Relaxed point defects in ScTaO4 (P2/c)

Each is one defect in a periodic cell, named by the atoms that it adds and removes. Nearby atoms may have rearranged, and its site needn't be the most stable one. Unless it was free, the lattice is the bulk crystal's, which may come from another functional.

Zr in place of one Sc atom (O160Sc39Ta40Zr, charge +1), loosely relaxed in r2SCAN:
240
Lattice="-14.5538 0 5.0857 -9.4785 11.3793 -5.1243 -9.4785 -11.3793 -5.1243" pbc="T T T"
Sc -16.587 -1.831 -8.967
Ta -18.998 1.005 -8.974
O -17.727 2.206 -8.185
O -22.771 -0.601 -8.026
O -17.964 -0.59 -8.015
O -15.272 -5.086 -7.36
O -24.886 0.601 -7.377
O -20.077 0.61 -7.367
O -15.279 0.609 -7.362
O -20.307 -2.188 -7.216
O -15.5 -2.186 -7.207
O -15.503 3.501 -7.226
Ta -14.248 -6.699 -6.413
Sc -21.461 -3.851 -6.424
Sc -16.651 -3.851 -6.414
Ta -23.864 -1.013 -6.425
Ta -19.058 -1.013 -6.414
Ta -14.256 -1.007 -6.405
Sc -21.468 1.834 -6.418
Sc -16.661 1.809 -6.392
Sc -11.843 1.832 -6.404
Ta -19.086 4.675 -6.383
Ta -14.234 4.693 -6.396
Sc -11.834 7.533 -6.396
O -12.999 -7.881 -5.615
O -27.422 -2.188 -5.633
O -22.618 -2.194 -5.627
O -17.812 -2.192 -5.617
O -13.007 -2.187 -5.612
O -22.618 3.498 -5.627
O -17.811 3.497 -5.631
O -13.006 3.5 -5.612
O -18.035 -5.083 -5.467
O -13.224 -5.086 -5.458
O -27.651 0.61 -5.482
O -22.842 0.601 -5.472
O -18.037 0.6 -5.462
O -13.232 0.606 -5.459
O -18.044 6.289 -5.468
O -13.238 6.29 -5.474
O -20.145 -6.289 -4.808
O -15.338 -6.289 -4.807
O -10.531 -6.29 -4.795
O -29.765 -0.589 -4.834
O -24.958 -0.6 -4.823
O -20.151 -0.599 -4.814
O -15.349 -0.593 -4.807
O -10.538 -0.601 -4.798
O -20.16 5.084 -4.802
O -15.348 5.09 -4.816
O -10.542 5.094 -4.796
O -10.53 10.79 -4.793
O -25.178 -3.497 -4.663
O -20.374 -3.49 -4.664
O -15.565 -3.493 -4.652
O -10.76 -3.49 -4.654
O -30.001 2.206 -4.664
O -25.181 2.192 -4.666
O -20.375 2.194 -4.661
O -15.566 2.2 -4.659
O -15.568 7.879 -4.653
O -10.753 -9.184 -4.645
O -10.761 2.192 -4.644
O -10.758 7.888 -4.64
Ta -14.314 -10.37 -3.856
Sc -16.705 -7.536 -3.869
Sc -11.924 -7.527 -3.853
Ta -23.927 -4.676 -3.875
Ta -19.128 -4.667 -3.871
Ta -14.318 -4.675 -3.855
Ta -9.529 -4.662 -3.853
Sc -26.333 -1.832 -3.873
Sc -21.532 -1.831 -3.866
Sc -16.723 -1.834 -3.856
Ta -28.731 1.004 -3.875
Ta -23.935 1.009 -3.869
Ta -19.132 1.013 -3.857
Ta -14.318 1.018 -3.853
Sc -21.545 3.843 -3.856
Sc -26.326 3.853 -3.872
Sc -16.726 3.854 -3.858
Ta -19.122 6.712 -3.855
Sc -16.719 9.548 -3.859
Sc -11.917 9.548 -3.852
Zr -7.108 -7.484 -3.843
Sc -11.92 -1.825 -3.849
Sc -7.109 -1.837 -3.843
Ta -9.512 1.011 -3.846
Sc -11.908 3.853 -3.843
Sc -7.109 3.854 -3.843
Ta -14.324 6.703 -3.849
Ta -9.511 6.705 -3.843
O -17.875 -9.185 -3.064
O -13.069 -9.187 -3.059
O -27.492 -3.491 -3.085
O -22.682 -3.5 -3.072
O -17.877 -3.499 -3.062
O -13.067 -3.495 -3.061
O -27.497 2.195 -3.08
O -22.689 2.188 -3.068
O -17.879 2.194 -3.07
O -13.07 2.195 -3.055
O -8.264 2.191 -3.051
O -22.685 7.886 -3.073
O -17.876 7.889 -3.061
O -13.073 7.882 -3.062
O -8.267 -3.508 -3.049
O -8.264 7.887 -3.049
O -22.902 -6.29 -2.909
O -18.09 -6.295 -2.923
O -13.293 -6.289 -2.903
O -8.483 -6.308 -2.89
O -27.72 -0.59 -2.932
O -22.912 -0.603 -2.919
O -18.106 -0.601 -2.911
O -13.299 -0.595 -2.907
O -8.489 -0.606 -2.899
O -27.719 5.089 -2.929
O -22.913 5.09 -2.918
O -18.105 5.09 -2.917
O -13.3 5.088 -2.909
O -8.489 5.09 -2.896
O -25.012 -5.09 -2.252
O -20.206 -5.09 -2.256
O -15.409 -5.086 -2.251
O -5.818 -5.108 -2.262
O -25.026 0.597 -2.265
O -20.219 0.599 -2.255
O -15.41 0.604 -2.252
O -25.026 6.294 -2.267
O -20.215 6.296 -2.258
O -10.593 -5.096 -2.246
O -10.603 0.599 -2.242
O -5.795 0.597 -2.236
O -15.41 6.292 -2.25
O -10.603 6.291 -2.241
O -25.244 -7.88 -2.112
O -20.439 -7.882 -2.095
O -15.632 -7.882 -2.098
O -10.828 -7.879 -2.09
O -25.25 -2.193 -2.113
O -20.442 -2.194 -2.105
O -15.635 -2.19 -2.095
O -10.825 -2.198 -2.096
O -6.017 -2.202 -2.085
O -25.251 3.498 -2.11
O -20.444 3.497 -2.105
O -15.636 3.499 -2.101
O -10.826 3.497 -2.086
O -6.017 3.499 -2.084
O -20.439 9.187 -2.108
O -15.632 9.186 -2.098
Sc -21.59 -9.569 -1.333
Sc -16.782 -9.545 -1.307
Ta -24.016 -6.687 -1.329
Ta -19.165 -6.704 -1.343
Ta -14.386 -6.699 -1.3
Sc -21.593 -3.852 -1.315
Sc -16.785 -3.851 -1.302
Sc -11.986 -3.851 -1.299
Sc -7.178 -3.853 -1.286
Sc -26.416 -3.846 -1.329
Ta -24 -1.016 -1.314
Ta -19.193 -1.017 -1.305
Ta -14.386 -1.01 -1.3
Ta -9.579 -1.017 -1.296
Ta -4.772 -1.016 -1.287
Sc -21.599 1.835 -1.306
Sc -16.792 1.835 -1.306
Sc -11.98 1.835 -1.294
Sc -7.174 1.835 -1.294
Sc -2.375 1.832 -1.283
Ta -24.003 4.68 -1.312
Ta -19.195 4.678 -1.311
Ta -14.386 4.673 -1.3
Ta -9.577 4.678 -1.29
Sc -21.599 7.528 -1.311
Sc -16.79 7.529 -1.301
Ta -19.192 10.366 -1.311
O -22.747 -7.878 -0.499
O -17.944 -7.879 -0.51
O -22.755 -2.202 -0.515
O -17.947 -2.198 -0.504
O -13.137 -2.19 -0.505
O -8.33 -2.194 -0.495
O -3.522 -2.193 -0.487
O -22.755 3.499 -0.517
O -17.946 3.497 -0.515
O -13.136 3.499 -0.5
O -8.328 3.497 -0.496
O -22.751 9.194 -0.518
O -22.97 -10.771 -0.363
O -18.178 -5.096 -0.354
O -22.977 0.596 -0.365
O -18.169 0.598 -0.359
O -22.978 6.293 -0.365
O -18.169 6.291 -0.36
O -13.361 6.291 -0.351
O -22.954 -5.108 -0.34
O -13.363 -5.086 -0.349
O -13.362 0.603 -0.348
O -8.553 0.599 -0.345
O -3.745 0.597 -0.335
O -20.289 -6.308 0.289
O -15.479 -6.289 0.302
O -20.283 -0.605 0.298
O -15.473 -0.595 0.306
O -10.666 -0.601 0.31
O -5.86 -0.603 0.318
O -20.283 5.09 0.295
O -15.472 5.088 0.308
O -20.504 -3.507 0.448
O -20.508 7.887 0.448
O -15.705 -3.495 0.461
O -10.895 -3.499 0.462
O -20.507 2.192 0.45
O -15.701 2.195 0.455
O -10.893 2.194 0.469
O -6.083 2.188 0.467
Sc -16.852 -1.825 1.248
Ta -19.259 1.011 1.246
Sc -16.863 3.853 1.242
Ta -19.261 6.705 1.243
Ta -19.243 -4.661 1.253
Ta -14.454 -4.675 1.255
Sc -12.049 -1.834 1.256
Ta -14.453 1.018 1.253
Ta -9.639 1.013 1.256
Sc -12.046 3.854 1.257
O -18.011 2.192 2.043
O -18.012 -3.49 2.053
O -13.206 2.2 2.059
O -18.234 -0.601 2.197
O -13.423 -0.593 2.207
O -8.621 -0.6 2.213
O -18.23 5.093 2.195
O -15.54 0.607 2.859
O -10.734 0.601 2.862
O -15.765 -2.187 3.012
Ta -14.515 -1.007 3.805

Zr in place of one Sc atom (O64Sc15Ta16Zr, charge +1), loosely relaxed in HSE06:
96
Lattice="9.6129 -5.6897 0.0154 -9.6129 -5.6897 -0.0154 0.2688 -5.6897 -10.2177" pbc="T T T"
O -5.592 -11.978 -9.905
O -0.776 -11.98 -9.888
O 4.009 -12.001 -9.883
O -0.78 -6.286 -9.887
O -1.011 -14.886 -9.729
O -5.836 -9.183 -9.728
O -1.014 -9.188 -9.741
O 3.794 -9.201 -9.731
Ta 0.228 -16.077 -8.947
Sc -2.165 -13.215 -8.947
Zr 2.64 -13.188 -8.938
Ta -4.563 -10.388 -8.947
Ta 0.224 -10.354 -8.95
Ta 5.052 -10.354 -8.929
Sc -2.172 -7.525 -8.948
Sc 2.638 -7.53 -8.939
O 1.501 -14.873 -8.164
O -3.325 -9.197 -8.164
O 1.483 -9.202 -8.147
O 6.29 -9.188 -8.136
O -3.556 -11.976 -8.005
O 1.267 -12.001 -7.995
O 6.054 -11.979 -7.99
O 1.255 -6.289 -7.988
O 3.937 -10.792 -7.352
O -5.658 -10.774 -7.347
O -0.837 -10.783 -7.341
O -0.844 -5.08 -7.334
O -1.079 -13.557 -7.179
O -5.895 -7.867 -7.214
O -1.083 -7.872 -7.185
O 3.728 -7.874 -7.173
Ta 0.148 -12.383 -6.356
Sc -7.048 -9.564 -6.384
Sc -2.232 -9.54 -6.397
Sc 2.57 -9.533 -6.381
Sc 7.386 -9.532 -6.374
Ta -4.62 -6.68 -6.385
Ta 0.166 -6.702 -6.386
Ta 4.972 -6.696 -6.376
O 1.418 -13.563 -5.606
O -3.391 -7.873 -5.608
O 1.416 -7.873 -5.591
O 6.226 -7.87 -5.59
O -3.623 -10.769 -5.452
O 1.18 -10.776 -5.437
O 5.984 -10.778 -5.448
O 1.185 -5.09 -5.434
O -0.921 -11.989 -4.772
O -5.725 -6.293 -4.8
O -0.916 -6.297 -4.778
O 3.889 -6.291 -4.774
O -5.954 -9.189 -4.645
O -1.149 -9.201 -4.629
O 3.658 -9.199 -4.615
O -1.147 -3.512 -4.624
Ta -4.707 -10.365 -3.851
Ta 0.103 -10.365 -3.826
Ta 4.903 -10.377 -3.825
Sc -7.111 -7.53 -3.848
Sc -2.302 -7.54 -3.837
Sc 2.506 -7.531 -3.829
Sc 7.31 -7.547 -3.822
Ta 0.103 -4.688 -3.833
O -3.455 -9.201 -3.047
O 1.349 -9.19 -3.03
O 6.155 -9.202 -3.036
O 1.35 -3.509 -3.046
O 1.118 -11.981 -2.885
O -3.69 -6.298 -2.898
O 1.12 -6.294 -2.875
O 5.929 -6.298 -2.887
O -0.981 -10.77 -2.223
O -5.79 -5.089 -2.24
O -0.977 -5.089 -2.213
O 3.83 -5.085 -2.222
O -6.022 -7.872 -2.084
O -1.214 -7.873 -2.066
O 3.59 -7.871 -2.054
O -1.218 -2.181 -2.069
Sc 2.442 -9.563 -1.29
Sc -2.372 -9.541 -1.278
Ta -4.771 -6.702 -1.289
Ta 0.016 -6.681 -1.29
Ta 4.859 -6.693 -1.304
Sc -2.379 -3.843 -1.286
Sc 2.439 -3.842 -1.279
Ta 0.035 -1.006 -1.283
O -3.523 -7.873 -0.49
O 1.29 -7.867 -0.461
O 6.086 -7.867 -0.481
O 1.279 -2.185 -0.486
O 1.055 -10.774 -0.328
O -3.76 -5.082 -0.341
O 1.07 -5.102 -0.309
O 5.845 -5.093 -0.319

Zr in place of one Sc atom (O64Sc15Ta16Zr, atomic moments summing to 0.8 μB), loosely relaxed in HSE06:
96
Lattice="9.6129 -5.6897 0.0154 -9.6129 -5.6897 -0.0154 0.2688 -5.6897 -10.2177" pbc="T T T"
O -5.586 -11.986 -9.892
O -0.775 -11.983 -9.883
O 3.988 -11.984 -9.921
O -0.779 -6.288 -9.893
O -1.015 -14.889 -9.733
O -5.825 -9.189 -9.743
O -1.015 -9.193 -9.749
O 3.794 -9.217 -9.724
Ta 0.23 -16.074 -8.952
Sc -2.168 -13.215 -8.951
Zr 2.683 -13.178 -8.89
Ta -4.564 -10.38 -8.942
Ta 0.217 -10.354 -8.948
Ta 5.08 -10.389 -8.919
Sc 2.65 -7.551 -8.939
Sc -2.19 -7.517 -8.95
O 1.492 -14.877 -8.175
O -3.319 -9.202 -8.162
O 6.049 -11.984 -8.085
O 1.481 -9.204 -8.144
O 6.296 -9.182 -8.141
O -3.554 -11.98 -8.006
O 1.26 -11.993 -7.988
O 1.259 -6.293 -7.999
O -5.659 -10.786 -7.347
O -0.847 -10.775 -7.339
O 3.937 -10.791 -7.349
O -0.84 -5.078 -7.336
O -1.083 -13.55 -7.184
O -5.941 -7.912 -7.222
O -1.076 -7.866 -7.192
O 3.729 -7.879 -7.169
Ta 0.143 -12.379 -6.357
Sc -7.033 -9.532 -6.404
Sc -2.234 -9.519 -6.391
Sc 2.574 -9.546 -6.383
Sc 7.391 -9.53 -6.379
Ta 0.169 -6.697 -6.393
Ta 4.974 -6.698 -6.38
Ta -4.601 -6.65 -6.333
O 1.395 -13.561 -5.597
O -3.355 -7.881 -5.601
O 1.419 -7.871 -5.6
O 6.232 -7.861 -5.592
O -3.625 -10.765 -5.462
O 1.166 -10.766 -5.442
O 6.014 -10.725 -5.419
O 1.189 -5.089 -5.438
O -0.93 -11.987 -4.766
O -0.91 -6.301 -4.78
O 3.891 -6.288 -4.777
O -5.798 -6.249 -4.726
O -5.956 -9.189 -4.641
O -1.146 -9.199 -4.621
O 3.653 -9.18 -4.615
O -1.143 -3.511 -4.624
Ta -4.704 -10.356 -3.858
Sc -7.116 -7.534 -3.851
Ta 0.099 -10.367 -3.823
Ta 4.887 -10.388 -3.844
Sc 7.303 -7.566 -3.819
Sc -2.3 -7.53 -3.838
Sc 2.503 -7.529 -3.839
Ta 0.108 -4.688 -3.836
O -3.452 -9.198 -3.049
O 1.349 -9.192 -3.035
O 6.146 -9.199 -3.023
O 1.348 -3.521 -3.03
O 1.113 -11.981 -2.884
O -3.694 -6.297 -2.897
O 1.121 -6.299 -2.878
O 5.926 -6.297 -2.9
O -0.984 -10.771 -2.218
O -5.772 -5.066 -2.197
O -0.98 -5.095 -2.22
O 3.828 -5.082 -2.237
O -6.026 -7.869 -2.076
O -1.209 -7.873 -2.065
O 3.583 -7.863 -2.069
O -1.218 -2.184 -2.07
Sc -2.373 -9.531 -1.282
Sc 2.44 -9.541 -1.282
Ta -4.778 -6.696 -1.29
Ta 0.03 -6.688 -1.281
Ta 4.857 -6.693 -1.309
Sc -2.384 -3.852 -1.295
Sc 2.45 -3.85 -1.265
Ta 0.035 -1.015 -1.281
O -3.519 -7.866 -0.494
O 1.291 -7.866 -0.458
O 6.081 -7.87 -0.494
O 1.283 -2.184 -0.483
O 5.843 -5.082 -0.352
O 1.054 -10.775 -0.337
O -3.748 -5.09 -0.327
O 1.059 -5.095 -0.316

Zr in place of one Sc atom (O64Sc15Ta16Zr, charge -1, atomic moments summing to 1.6 μB), loosely relaxed in HSE06:
96
Lattice="9.6129 -5.6897 0.0154 -9.6129 -5.6897 -0.0154 0.2688 -5.6897 -10.2177" pbc="T T T"
O -5.591 -12.002 -9.877
O 3.991 -11.984 -9.927
O -0.786 -6.306 -9.892
O -0.764 -12.008 -9.771
O -1.027 -14.909 -9.73
O -5.819 -9.203 -9.732
O -1.026 -9.205 -9.748
O 3.792 -9.231 -9.721
Ta 0.226 -16.083 -8.952
Ta 0.184 -10.402 -8.952
Sc -2.152 -13.224 -8.938
Zr 2.636 -13.176 -8.934
Ta -4.571 -10.393 -8.934
Ta 5.087 -10.401 -8.918
Sc 2.634 -7.58 -8.936
Sc -2.19 -7.533 -8.948
O 1.475 -14.894 -8.157
O -3.317 -9.218 -8.159
O 1.478 -9.231 -8.152
O 6.036 -12.006 -8.1
O 6.295 -9.204 -8.124
O -3.558 -11.995 -7.997
O 1.247 -6.312 -8.011
O 1.28 -11.986 -7.945
O -5.66 -10.795 -7.337
O -0.844 -10.769 -7.304
O 3.952 -10.789 -7.334
O -0.859 -5.095 -7.349
O -1.08 -13.561 -7.16
O -5.947 -7.922 -7.237
O -1.082 -7.869 -7.19
O 3.723 -7.888 -7.168
Sc 2.556 -9.56 -6.396
Sc 7.392 -9.552 -6.355
Sc -7.027 -9.516 -6.411
Sc -2.238 -9.515 -6.382
Ta 0.171 -6.694 -6.391
Ta 4.968 -6.707 -6.377
Ta 0.143 -12.381 -6.345
Ta -4.619 -6.664 -6.34
O 1.399 -13.559 -5.579
O -3.362 -7.883 -5.601
O 1.416 -7.877 -5.607
O 6.225 -7.876 -5.589
O -3.624 -10.774 -5.461
O 1.168 -5.071 -5.48
O 1.167 -10.771 -5.423
O 6.011 -10.751 -5.394
O -0.931 -11.992 -4.754
O -0.916 -6.304 -4.789
O 3.892 -6.299 -4.775
O -5.791 -6.265 -4.715
O -5.957 -9.198 -4.633
O -1.15 -9.201 -4.616
O 3.649 -9.197 -4.628
O -1.138 -3.512 -4.629
Ta -4.704 -10.372 -3.86
Ta 0.092 -10.372 -3.814
Ta 4.867 -10.393 -3.824
Sc 7.307 -7.582 -3.82
Sc -7.114 -7.537 -3.836
Sc -2.307 -7.519 -3.836
Sc 2.502 -7.538 -3.836
Ta 0.132 -4.705 -3.828
O -3.462 -9.202 -3.054
O 1.345 -9.198 -3.037
O 6.136 -9.201 -3.025
O 1.177 -6.267 -2.959
O 1.352 -3.508 -3.026
O 1.107 -11.989 -2.879
O -3.7 -6.305 -2.882
O 5.931 -6.302 -2.901
O -1.013 -5.06 -2.258
O -0.989 -10.774 -2.211
O -5.783 -5.071 -2.189
O 3.833 -5.081 -2.232
O -6.029 -7.877 -2.063
O -1.25 -7.882 -2.072
O 3.6 -7.868 -2.074
O -1.226 -2.185 -2.065
Sc -2.374 -9.515 -1.288
Sc 2.412 -9.514 -1.26
Ta -4.784 -6.695 -1.278
Ta 0.007 -6.663 -1.331
Ta 4.859 -6.691 -1.31
Sc -2.393 -3.859 -1.298
Sc 2.445 -3.869 -1.258
Ta 0.032 -1.017 -1.277
O -3.53 -7.868 -0.48
O 6.08 -7.871 -0.493
O 1.278 -2.198 -0.486
O 1.333 -7.918 -0.428
O 5.844 -5.078 -0.352
O 1.047 -10.794 -0.333
O -3.755 -5.095 -0.321
O 1.049 -5.1 -0.322
